Relaxed crystal structures

Cs2CdF4 (I4/mmm), relaxed in r2SCAN+rVV10:
{"group": "I4/mmm", "cell": {"a": 4.449, "c": 14.578}, "sites": [["Cs", "4e", 0, 0, 0.3526], ["Cd", "2a", 0, 0, 0], ["F", "4c", 0, 0.5, 0], ["F", "4e", 0, 0, 0.1515]]}

CsTl2F3 (I4/mmm), relaxed in r2SCAN+rVV10:
{"group": "I4/mmm", "cell": {"a": 4.021, "c": 16.987}, "sites": [["Cs", "2a", 0, 0, 0], ["Tl", "4e", 0, 0, 0.3303], ["F", "2b", 0, 0, 0.5], ["F", "4e", 0, 0, 0.179]]}

Cs2Tl3Zn2F9 (I4/mmm), relaxed in r2SCAN+rVV10:
{"group": "I4/mmm", "cell": {"a": 4.123, "c": 33.72}, "sites": [["Cs", "4e", 0, 0, 0.2059], ["Tl", "2b", 0, 0, 0.5], ["Tl", "4e", 0, 0, 0.3796], ["Zn", "4e", 0, 0, 0.0604], ["F", "2a", 0, 0, 0], ["F", "8g", 0, 0.5, 0.0606], ["F", "4e", 0, 0, 0.1191], ["F", "4e", 0, 0, 0.2955]]}

Cs2Tl3Mg2F9 (I4/mmm), relaxed in r2SCAN+rVV10:
{"group": "I4/mmm", "cell": {"a": 4.074, "c": 33.84}, "sites": [["Cs", "4e", 0, 0, 0.2054], ["Tl", "2b", 0, 0, 0.5], ["Tl", "4e", 0, 0, 0.379], ["Mg", "4e", 0, 0, 0.0596], ["F", "2a", 0, 0, 0], ["F", "8g", 0, 0.5, 0.0601], ["F", "4e", 0, 0, 0.1175], ["F", "4e", 0, 0, 0.2948]]}

Cs3Cd2F7 (I4/mmm), relaxed in r2SCAN+rVV10:
{"group": "I4/mmm", "cell": {"a": 4.451, "c": 23.452}, "sites": [["Cs", "2b", 0, 0, 0.5], ["Cs", "4e", 0, 0, 0.3142], ["Cd", "4e", 0, 0, 0.0951], ["F", "2a", 0, 0, 0], ["F", "8g", 0, 0.5, 0.0944], ["F", "4e", 0, 0, 0.1891]]}

Cs3TlF4 (I4/mmm), relaxed in r2SCAN+rVV10:
{"group": "I4/mmm", "cell": {"a": 5.852, "c": 11.672}, "sites": [["Tl", "2a", 0, 0, 0], ["Cs", "2b", 0, 0, 0.5], ["Cs", "4d", 0, 0.5, 0.25], ["F", "4c", 0, 0.5, 0], ["F", "4e", 0, 0, 0.2333]]}

Cs3Zn2F7 (I4/mmm), relaxed in r2SCAN+rVV10:
{"group": "I4/mmm", "cell": {"a": 4.211, "c": 22.752}, "sites": [["Cs", "2b", 0, 0, 0.5], ["Cs", "4e", 0, 0, 0.3134], ["Zn", "4e", 0, 0, 0.091], ["F", "2a", 0, 0, 0], ["F", "8g", 0, 0.5, 0.0927], ["F", "4e", 0, 0, 0.1782]]}

Cs3Cd2F7 (P4/mmm), relaxed in r2SCAN+rVV10:
{"group": "P4/mmm", "cell": {"a": 4.45, "c": 23.463}, "sites": [["Cs", "2h", 0.5, 0.5, 0.0944], ["Cs", "2h", 0.5, 0.5, 0.2806], ["Cs", "2g", 0, 0, 0.4086], ["Cd", "1a", 0, 0, 0], ["Cd", "2g", 0, 0, 0.1899], ["Cd", "1d", 0.5, 0.5, 0.5], ["F", "2f", 0, 0.5, 0], ["F", "2g", 0, 0, 0.0949], ["F", "4i", 0, 0.5, 0.1891], ["F", "2g", 0, 0, 0.2838], ["F", "2h", 0.5, 0.5, 0.4058], ["F", "2e", 0, 0.5, 0.5]]}

Cs3Cd2F7 (P21/m), relaxed in r2SCAN+rVV10:
{"group": "P2_1/m", "cell": {"a": 7.885, "b": 6.356, "c": 10.283, "beta": 109.63}, "sites": [["Cs", "2e", 0.3653, 0.75, 0.0942], ["Cs", "2e", 0.376, 0.75, 0.5904], ["Cs", "2e", 0.9121, 0.75, 0.2279], ["Cd", "2e", 0.1463, 0.25, 0.1408], ["Cd", "2e", 0.1427, 0.25, 0.4325], ["F", "2a", 0, 0, 0], ["F", "2c", 0, 0, 0.5], ["F", "2e", 0.3749, 0.25, 0.0685], ["F", "2e", 0.3606, 0.25, 0.6263], ["F", "2e", 0.9155, 0.25, 0.2264], ["F", "4f", 0.2579, 0.0199, 0.3158]]}
